Relaxed surfaces of Co10Ni3Si30 (R-3m)

Miller indices refer to the conventional cell with roughly a = 3.8 Å, c = 137.9 Å. A slab's termination, or an adsorbate's site, needn't be the most stable one. Unless it was free, the lattice is the bulk crystal's, which may come from another functional.

A (0001) slab (10 Co, 3 Ni and 30 Si atoms), relaxed in r2SCAN:
43
Lattice="3.764 0 0 -1.882 3.2598 0 0 0 57.6986" pbc="T T F"
Si 0 0 7.057
Si 1.882 1.087 8.057
Si 0 0 9.638
Co 1.882 1.087 10.357
Si 0 2.173 11.154
Si 1.882 1.087 12.666
Co 0 2.173 13.459
Si 0 0 14.167
Si 0 2.173 15.723
Ni 0 0 16.524
Si 1.882 1.087 17.336
Si 0 0 18.888
Co 1.882 1.087 19.597
Si 0 2.173 20.401
Si 1.882 1.087 21.917
Co 0 2.173 22.69
Si 0 0 23.461
Si 0 2.173 24.98
Co 0 0 25.779
Si 1.882 1.087 26.487
Si 0 0 28.042
Ni 1.882 1.087 28.849
Si 0 2.173 29.657
Si 1.882 1.087 31.211
Co 0 2.173 31.919
Si 0 0 32.718
Si 0 2.173 34.238
Co 0 0 35.008
Si 1.882 1.087 35.782
Si 0 0 37.298
Co 1.882 1.087 38.101
Si 0 2.173 38.811
Si 1.882 1.087 40.363
Ni 0 2.173 41.174
Si 0 0 41.976
Si 0 2.173 43.531
Co 0 0 44.239
Si 1.882 1.087 45.033
Si 0 0 46.545
Co 1.882 1.087 47.342
Si 0 2.173 48.061
Si 1.882 1.087 49.642
Si 0 2.173 50.642

A (0001) slab with H added as an adsorbate (30 Co, 1 H, 9 Ni and 90 Si atoms), relaxed in r2SCAN with the first 117 atoms held:
130
Lattice="0 6.5195 0 -5.6461 3.2598 0 0 0 57.6986" pbc="T T F"
Si 0 0 5.807
Si -1.882 3.26 5.807
Si -3.764 6.52 5.807
Si -1.882 1.087 6.807
Si -3.764 4.346 6.807
Si 0 4.346 6.807
Si 0 0 8.388
Si -1.882 3.26 8.388
Si -3.764 6.52 8.388
Co -1.882 1.087 9.107
Co -3.764 4.346 9.107
Co 0 4.346 9.107
Si -3.764 2.173 9.904
Si 0 2.173 9.904
Si -1.882 5.433 9.904
Si -1.882 1.087 11.416
Si -3.764 4.346 11.416
Si 0 4.346 11.416
Co -3.764 2.173 12.209
Co 0 2.173 12.209
Co -1.882 5.433 12.209
Si 0 0 12.917
Si -1.882 3.26 12.917
Si -3.764 6.52 12.917
Si -3.764 2.173 14.473
Si 0 2.173 14.473
Si -1.882 5.433 14.473
Ni 0 0 15.274
Ni -1.882 3.26 15.274
Ni -3.764 6.52 15.274
Si -1.882 1.087 16.086
Si -3.764 4.346 16.086
Si 0 4.346 16.086
Si 0 0 17.638
Si -1.882 3.26 17.638
Si -3.764 6.52 17.638
Co -1.882 1.087 18.347
Co -3.764 4.346 18.347
Co 0 4.346 18.347
Si -3.764 2.173 19.151
Si 0 2.173 19.151
Si -1.882 5.433 19.151
Si -1.882 1.087 20.667
Si -3.764 4.346 20.667
Si 0 4.346 20.667
Co -3.764 2.173 21.44
Co 0 2.173 21.44
Co -1.882 5.433 21.44
Si 0 0 22.211
Si -1.882 3.26 22.211
Si -3.764 6.52 22.211
Si -3.764 2.173 23.73
Si 0 2.173 23.73
Si -1.882 5.433 23.73
Co 0 0 24.529
Co -1.882 3.26 24.529
Co -3.764 6.52 24.529
Si -1.882 1.087 25.237
Si -3.764 4.346 25.237
Si 0 4.346 25.237
Si 0 0 26.792
Si -1.882 3.26 26.792
Si -3.764 6.52 26.792
Ni -1.882 1.087 27.599
Ni -3.764 4.346 27.599
Ni 0 4.346 27.599
Si -3.764 2.173 28.407
Si 0 2.173 28.407
Si -1.882 5.433 28.407
Si -1.882 1.087 29.961
Si -3.764 4.346 29.961
Si 0 4.346 29.961
Co -3.764 2.173 30.669
Co 0 2.173 30.669
Co -1.882 5.433 30.669
Si 0 0 31.468
Si -1.882 3.26 31.468
Si -3.764 6.52 31.468
Si -3.764 2.173 32.988
Si 0 2.173 32.988
Si -1.882 5.433 32.988
Co 0 0 33.758
Co -1.882 3.26 33.758
Co -3.764 6.52 33.758
Si -1.882 1.087 34.532
Si -3.764 4.346 34.532
Si 0 4.346 34.532
Si 0 0 36.048
Si -1.882 3.26 36.048
Si -3.764 6.52 36.048
Co -1.882 1.087 36.851
Co -3.764 4.346 36.851
Co 0 4.346 36.851
Si -3.764 2.173 37.561
Si 0 2.173 37.561
Si -1.882 5.433 37.561
Si -1.882 1.087 39.113
Si -3.764 4.346 39.113
Si 0 4.346 39.113
Ni -3.764 2.173 39.924
Ni 0 2.173 39.924
Ni -1.882 5.433 39.924
Si 0 0 40.726
Si -1.882 3.26 40.726
Si -3.764 6.52 40.726
Si -3.764 2.173 42.281
Si 0 2.173 42.281
Si -1.882 5.433 42.281
Co 0 0 42.989
Co -1.882 3.26 42.989
Co -3.764 6.52 42.989
Si -1.882 1.087 43.783
Si -3.764 4.346 43.783
Si 0 4.346 43.783
Si 0 0 45.295
Si -1.882 3.26 45.295
Si -3.764 6.52 45.295
Co -1.879 1.088 46.127
Co -3.767 4.348 46.127
Co 0 4.343 46.127
Si 0 2.173 46.614
Si -3.764 2.173 46.842
Si -1.882 5.433 46.842
Si -3.761 4.344 48.429
Si 0 4.35 48.429
Si -1.885 7.604 48.429
Si -3.764 2.173 49.434
Si 0 2.173 49.381
Si -1.882 5.433 49.434
H 0 2.173 50.875

A (0001) slab with S added as an adsorbate (30 Co, 9 Ni, 1 S and 90 Si atoms), relaxed in r2SCAN with the first 117 atoms held:
130
Lattice="0 6.5195 0 -5.6461 3.2598 0 0 0 57.6986" pbc="T T F"
Si 0 0 5.807
Si -1.882 3.26 5.807
Si -3.764 6.52 5.807
Si -1.882 1.087 6.807
Si -3.764 4.346 6.807
Si 0 4.346 6.807
Si 0 0 8.388
Si -1.882 3.26 8.388
Si -3.764 6.52 8.388
Co -1.882 1.087 9.107
Co -3.764 4.346 9.107
Co 0 4.346 9.107
Si -3.764 2.173 9.904
Si 0 2.173 9.904
Si -1.882 5.433 9.904
Si -1.882 1.087 11.416
Si -3.764 4.346 11.416
Si 0 4.346 11.416
Co -3.764 2.173 12.209
Co 0 2.173 12.209
Co -1.882 5.433 12.209
Si 0 0 12.917
Si -1.882 3.26 12.917
Si -3.764 6.52 12.917
Si -3.764 2.173 14.473
Si 0 2.173 14.473
Si -1.882 5.433 14.473
Ni 0 0 15.274
Ni -1.882 3.26 15.274
Ni -3.764 6.52 15.274
Si -1.882 1.087 16.086
Si -3.764 4.346 16.086
Si 0 4.346 16.086
Si 0 0 17.638
Si -1.882 3.26 17.638
Si -3.764 6.52 17.638
Co -1.882 1.087 18.347
Co -3.764 4.346 18.347
Co 0 4.346 18.347
Si -3.764 2.173 19.151
Si 0 2.173 19.151
Si -1.882 5.433 19.151
Si -1.882 1.087 20.667
Si -3.764 4.346 20.667
Si 0 4.346 20.667
Co -3.764 2.173 21.44
Co 0 2.173 21.44
Co -1.882 5.433 21.44
Si 0 0 22.211
Si -1.882 3.26 22.211
Si -3.764 6.52 22.211
Si -3.764 2.173 23.73
Si 0 2.173 23.73
Si -1.882 5.433 23.73
Co 0 0 24.529
Co -1.882 3.26 24.529
Co -3.764 6.52 24.529
Si -1.882 1.087 25.237
Si -3.764 4.346 25.237
Si 0 4.346 25.237
Si 0 0 26.792
Si -1.882 3.26 26.792
Si -3.764 6.52 26.792
Ni -1.882 1.087 27.599
Ni -3.764 4.346 27.599
Ni 0 4.346 27.599
Si -3.764 2.173 28.407
Si 0 2.173 28.407
Si -1.882 5.433 28.407
Si -1.882 1.087 29.961
Si -3.764 4.346 29.961
Si 0 4.346 29.961
Co -3.764 2.173 30.669
Co 0 2.173 30.669
Co -1.882 5.433 30.669
Si 0 0 31.468
Si -1.882 3.26 31.468
Si -3.764 6.52 31.468
Si -3.764 2.173 32.988
Si 0 2.173 32.988
Si -1.882 5.433 32.988
Co 0 0 33.758
Co -1.882 3.26 33.758
Co -3.764 6.52 33.758
Si -1.882 1.087 34.532
Si -3.764 4.346 34.532
Si 0 4.346 34.532
Si 0 0 36.048
Si -1.882 3.26 36.048
Si -3.764 6.52 36.048
Co -1.882 1.087 36.851
Co -3.764 4.346 36.851
Co 0 4.346 36.851
Si -3.764 2.173 37.561
Si 0 2.173 37.561
Si -1.882 5.433 37.561
Si -1.882 1.087 39.113
Si -3.764 4.346 39.113
Si 0 4.346 39.113
Ni -3.764 2.173 39.924
Ni 0 2.173 39.924
Ni -1.882 5.433 39.924
Si 0 0 40.726
Si -1.882 3.26 40.726
Si -3.764 6.52 40.726
Si -3.764 2.173 42.281
Si 0 2.173 42.281
Si -1.882 5.433 42.281
Co 0 0 42.989
Co -1.882 3.26 42.989
Co -3.764 6.52 42.989
Si -1.882 1.087 43.783
Si -3.764 4.346 43.783
Si 0 4.346 43.783
Si 0 0 45.295
Si -1.882 3.26 45.295
Si -3.764 6.52 45.295
Co -1.9 7.578 46.043
Co -3.773 4.354 46.095
Co 0 4.33 46.24
Si -0.011 2.136 46.689
Si -1.895 5.427 46.737
Si -3.751 2.2 46.813
Si -1.771 1.253 48.233
Si -3.452 4.631 48.533
Si -5.506 7.831 48.591
Si -3.509 2.415 49.328
Si -5.497 5.519 49.359
Si -1.422 6.006 49.68
S -0.361 1.008 51.068

A (0001) slab with S added as an adsorbate (30 Co, 9 Ni, 1 S and 90 Si atoms), relaxed in r2SCAN with the first 117 atoms held:
130
Lattice="0 6.5195 0 -5.6461 3.2598 0 0 0 57.6986" pbc="T T F"
Si 0 0 5.807
Si -1.882 3.26 5.807
Si -3.764 6.52 5.807
Si -1.882 1.087 6.807
Si -3.764 4.346 6.807
Si 0 4.346 6.807
Si 0 0 8.388
Si -1.882 3.26 8.388
Si -3.764 6.52 8.388
Co -1.882 1.087 9.107
Co -3.764 4.346 9.107
Co 0 4.346 9.107
Si -3.764 2.173 9.904
Si 0 2.173 9.904
Si -1.882 5.433 9.904
Si -1.882 1.087 11.416
Si -3.764 4.346 11.416
Si 0 4.346 11.416
Co -3.764 2.173 12.209
Co 0 2.173 12.209
Co -1.882 5.433 12.209
Si 0 0 12.917
Si -1.882 3.26 12.917
Si -3.764 6.52 12.917
Si -3.764 2.173 14.473
Si 0 2.173 14.473
Si -1.882 5.433 14.473
Ni 0 0 15.274
Ni -1.882 3.26 15.274
Ni -3.764 6.52 15.274
Si -1.882 1.087 16.086
Si -3.764 4.346 16.086
Si 0 4.346 16.086
Si 0 0 17.638
Si -1.882 3.26 17.638
Si -3.764 6.52 17.638
Co -1.882 1.087 18.347
Co -3.764 4.346 18.347
Co 0 4.346 18.347
Si -3.764 2.173 19.151
Si 0 2.173 19.151
Si -1.882 5.433 19.151
Si -1.882 1.087 20.667
Si -3.764 4.346 20.667
Si 0 4.346 20.667
Co -3.764 2.173 21.44
Co 0 2.173 21.44
Co -1.882 5.433 21.44
Si 0 0 22.211
Si -1.882 3.26 22.211
Si -3.764 6.52 22.211
Si -3.764 2.173 23.73
Si 0 2.173 23.73
Si -1.882 5.433 23.73
Co 0 0 24.529
Co -1.882 3.26 24.529
Co -3.764 6.52 24.529
Si -1.882 1.087 25.237
Si -3.764 4.346 25.237
Si 0 4.346 25.237
Si 0 0 26.792
Si -1.882 3.26 26.792
Si -3.764 6.52 26.792
Ni -1.882 1.087 27.599
Ni -3.764 4.346 27.599
Ni 0 4.346 27.599
Si -3.764 2.173 28.407
Si 0 2.173 28.407
Si -1.882 5.433 28.407
Si -1.882 1.087 29.961
Si -3.764 4.346 29.961
Si 0 4.346 29.961
Co -3.764 2.173 30.669
Co 0 2.173 30.669
Co -1.882 5.433 30.669
Si 0 0 31.468
Si -1.882 3.26 31.468
Si -3.764 6.52 31.468
Si -3.764 2.173 32.988
Si 0 2.173 32.988
Si -1.882 5.433 32.988
Co 0 0 33.758
Co -1.882 3.26 33.758
Co -3.764 6.52 33.758
Si -1.882 1.087 34.532
Si -3.764 4.346 34.532
Si 0 4.346 34.532
Si 0 0 36.048
Si -1.882 3.26 36.048
Si -3.764 6.52 36.048
Co -1.882 1.087 36.851
Co -3.764 4.346 36.851
Co 0 4.346 36.851
Si -3.764 2.173 37.561
Si 0 2.173 37.561
Si -1.882 5.433 37.561
Si -1.882 1.087 39.113
Si -3.764 4.346 39.113
Si 0 4.346 39.113
Ni -3.764 2.173 39.924
Ni 0 2.173 39.924
Ni -1.882 5.433 39.924
Si 0 0 40.726
Si -1.882 3.26 40.726
Si -3.764 6.52 40.726
Si -3.764 2.173 42.281
Si 0 2.173 42.281
Si -1.882 5.433 42.281
Co 0 0 42.989
Co -1.882 3.26 42.989
Co -3.764 6.52 42.989
Si -1.882 1.087 43.783
Si -3.764 4.346 43.783
Si 0 4.346 43.783
Si 0 0 45.295
Si -1.882 3.26 45.295
Si -3.764 6.52 45.295
Co -1.873 1.092 46.11
Co 0 4.336 46.11
Co -3.773 4.352 46.11
Si 0 2.173 46.668
Si -3.765 2.174 46.83
Si -1.883 5.433 46.83
Si -1.876 1.092 48.416
Si -0.002 4.338 48.416
Si -3.774 4.352 48.415
Si -3.767 2.175 49.395
Si -1.885 5.434 49.395
Si -0.003 2.175 49.518
S -5.645 5.433 51.508

A (0001) slab (30 Co, 9 Ni and 90 Si atoms), relaxed in HSE06+D4 with the first 117 atoms held:
129
Lattice="0 6.5195 0 -5.6461 3.2598 0 0 0 57.6986" pbc="T T F"
Si 0 0 5.807
Si -1.882 3.26 5.807
Si -3.764 6.52 5.807
Si -1.882 1.087 6.807
Si -3.764 4.346 6.807
Si 0 4.346 6.807
Si 0 0 8.388
Si -1.882 3.26 8.388
Si -3.764 6.52 8.388
Co -1.882 1.087 9.107
Co -3.764 4.346 9.107
Co 0 4.346 9.107
Si -3.764 2.173 9.904
Si 0 2.173 9.904
Si -1.882 5.433 9.904
Si -1.882 1.087 11.416
Si -3.764 4.346 11.416
Si 0 4.346 11.416
Co -3.764 2.173 12.209
Co 0 2.173 12.209
Co -1.882 5.433 12.209
Si 0 0 12.917
Si -1.882 3.26 12.917
Si -3.764 6.52 12.917
Si -3.764 2.173 14.473
Si 0 2.173 14.473
Si -1.882 5.433 14.473
Ni 0 0 15.274
Ni -1.882 3.26 15.274
Ni -3.764 6.52 15.274
Si -1.882 1.087 16.086
Si -3.764 4.346 16.086
Si 0 4.346 16.086
Si 0 0 17.638
Si -1.882 3.26 17.638
Si -3.764 6.52 17.638
Co -1.882 1.087 18.347
Co -3.764 4.346 18.347
Co 0 4.346 18.347
Si -3.764 2.173 19.151
Si 0 2.173 19.151
Si -1.882 5.433 19.151
Si -1.882 1.087 20.667
Si -3.764 4.346 20.667
Si 0 4.346 20.667
Co -3.764 2.173 21.44
Co 0 2.173 21.44
Co -1.882 5.433 21.44
Si 0 0 22.211
Si -1.882 3.26 22.211
Si -3.764 6.52 22.211
Si -3.764 2.173 23.73
Si 0 2.173 23.73
Si -1.882 5.433 23.73
Co 0 0 24.529
Co -1.882 3.26 24.529
Co -3.764 6.52 24.529
Si -1.882 1.087 25.237
Si -3.764 4.346 25.237
Si 0 4.346 25.237
Si 0 0 26.792
Si -1.882 3.26 26.792
Si -3.764 6.52 26.792
Ni -1.882 1.087 27.599
Ni -3.764 4.346 27.599
Ni 0 4.346 27.599
Si -3.764 2.173 28.407
Si 0 2.173 28.407
Si -1.882 5.433 28.407
Si -1.882 1.087 29.961
Si -3.764 4.346 29.961
Si 0 4.346 29.961
Co -3.764 2.173 30.669
Co 0 2.173 30.669
Co -1.882 5.433 30.669
Si 0 0 31.468
Si -1.882 3.26 31.468
Si -3.764 6.52 31.468
Si -3.764 2.173 32.988
Si 0 2.173 32.988
Si -1.882 5.433 32.988
Co 0 0 33.758
Co -1.882 3.26 33.758
Co -3.764 6.52 33.758
Si -1.882 1.087 34.532
Si -3.764 4.346 34.532
Si 0 4.346 34.532
Si 0 0 36.048
Si -1.882 3.26 36.048
Si -3.764 6.52 36.048
Co -1.882 1.087 36.851
Co -3.764 4.346 36.851
Co 0 4.346 36.851
Si -3.764 2.173 37.561
Si 0 2.173 37.561
Si -1.882 5.433 37.561
Si -1.882 1.087 39.113
Si -3.764 4.346 39.113
Si 0 4.346 39.113
Ni -3.764 2.173 39.924
Ni 0 2.173 39.924
Ni -1.882 5.433 39.924
Si 0 0 40.726
Si -1.882 3.26 40.726
Si -3.764 6.52 40.726
Si -3.764 2.173 42.281
Si 0 2.173 42.281
Si -1.882 5.433 42.281
Co 0 0 42.989
Co -1.882 3.26 42.989
Co -3.764 6.52 42.989
Si -1.882 1.087 43.783
Si -3.764 4.346 43.783
Si 0 4.346 43.783
Si 0 0 45.295
Si -1.882 3.26 45.295
Si -3.764 6.52 45.295
Co -1.882 1.087 46.054
Co -3.764 4.346 46.054
Co 0 4.346 46.054
Si -3.764 2.173 46.743
Si 0 2.173 46.743
Si -1.882 5.433 46.743
Si -1.882 1.087 48.328
Si -3.764 4.346 48.328
Si 0 4.346 48.328
Si -3.764 2.173 49.311
Si 0 2.173 49.311
Si -1.882 5.433 49.311

A (0001) slab with S added as an adsorbate (30 Co, 9 Ni, 1 S and 90 Si atoms), relaxed in HSE06+D4 with the first 117 atoms held:
130
Lattice="0 6.5195 0 -5.6461 3.2598 0 0 0 57.6986" pbc="T T F"
Si 0 0 5.807
Si -1.882 3.26 5.807
Si -3.764 6.52 5.807
Si -1.882 1.087 6.807
Si -3.764 4.346 6.807
Si 0 4.346 6.807
Si 0 0 8.388
Si -1.882 3.26 8.388
Si -3.764 6.52 8.388
Co -1.882 1.087 9.107
Co -3.764 4.346 9.107
Co 0 4.346 9.107
Si -3.764 2.173 9.904
Si 0 2.173 9.904
Si -1.882 5.433 9.904
Si -1.882 1.087 11.416
Si -3.764 4.346 11.416
Si 0 4.346 11.416
Co -3.764 2.173 12.209
Co 0 2.173 12.209
Co -1.882 5.433 12.209
Si 0 0 12.917
Si -1.882 3.26 12.917
Si -3.764 6.52 12.917
Si -3.764 2.173 14.473
Si 0 2.173 14.473
Si -1.882 5.433 14.473
Ni 0 0 15.274
Ni -1.882 3.26 15.274
Ni -3.764 6.52 15.274
Si -1.882 1.087 16.086
Si -3.764 4.346 16.086
Si 0 4.346 16.086
Si 0 0 17.638
Si -1.882 3.26 17.638
Si -3.764 6.52 17.638
Co -1.882 1.087 18.347
Co -3.764 4.346 18.347
Co 0 4.346 18.347
Si -3.764 2.173 19.151
Si 0 2.173 19.151
Si -1.882 5.433 19.151
Si -1.882 1.087 20.667
Si -3.764 4.346 20.667
Si 0 4.346 20.667
Co -3.764 2.173 21.44
Co 0 2.173 21.44
Co -1.882 5.433 21.44
Si 0 0 22.211
Si -1.882 3.26 22.211
Si -3.764 6.52 22.211
Si -3.764 2.173 23.73
Si 0 2.173 23.73
Si -1.882 5.433 23.73
Co 0 0 24.529
Co -1.882 3.26 24.529
Co -3.764 6.52 24.529
Si -1.882 1.087 25.237
Si -3.764 4.346 25.237
Si 0 4.346 25.237
Si 0 0 26.792
Si -1.882 3.26 26.792
Si -3.764 6.52 26.792
Ni -1.882 1.087 27.599
Ni -3.764 4.346 27.599
Ni 0 4.346 27.599
Si -3.764 2.173 28.407
Si 0 2.173 28.407
Si -1.882 5.433 28.407
Si -1.882 1.087 29.961
Si -3.764 4.346 29.961
Si 0 4.346 29.961
Co -3.764 2.173 30.669
Co 0 2.173 30.669
Co -1.882 5.433 30.669
Si 0 0 31.468
Si -1.882 3.26 31.468
Si -3.764 6.52 31.468
Si -3.764 2.173 32.988
Si 0 2.173 32.988
Si -1.882 5.433 32.988
Co 0 0 33.758
Co -1.882 3.26 33.758
Co -3.764 6.52 33.758
Si -1.882 1.087 34.532
Si -3.764 4.346 34.532
Si 0 4.346 34.532
Si 0 0 36.048
Si -1.882 3.26 36.048
Si -3.764 6.52 36.048
Co -1.882 1.087 36.851
Co -3.764 4.346 36.851
Co 0 4.346 36.851
Si -3.764 2.173 37.561
Si 0 2.173 37.561
Si -1.882 5.433 37.561
Si -1.882 1.087 39.113
Si -3.764 4.346 39.113
Si 0 4.346 39.113
Ni -3.764 2.173 39.924
Ni 0 2.173 39.924
Ni -1.882 5.433 39.924
Si 0 0 40.726
Si -1.882 3.26 40.726
Si -3.764 6.52 40.726
Si -3.764 2.173 42.281
Si 0 2.173 42.281
Si -1.882 5.433 42.281
Co 0 0 42.989
Co -1.882 3.26 42.989
Co -3.764 6.52 42.989
Si -1.882 1.087 43.783
Si -3.764 4.346 43.783
Si 0 4.346 43.783
Si 0 0 45.295
Si -1.882 3.26 45.295
Si -3.764 6.52 45.295
Co -1.896 7.575 45.993
Co -3.776 4.362 46.076
Co -0.006 4.329 46.2
Si -0.017 2.147 46.612
Si -1.901 5.425 46.646
Si -3.751 2.192 46.704
Si -1.715 1.282 48.139
Si -5.44 7.83 48.505
Si -3.295 4.738 48.609
Si -3.447 2.458 49.147
Si -5.429 5.523 49.26
Si -1.321 6.031 49.525
S -0.369 0.963 50.953
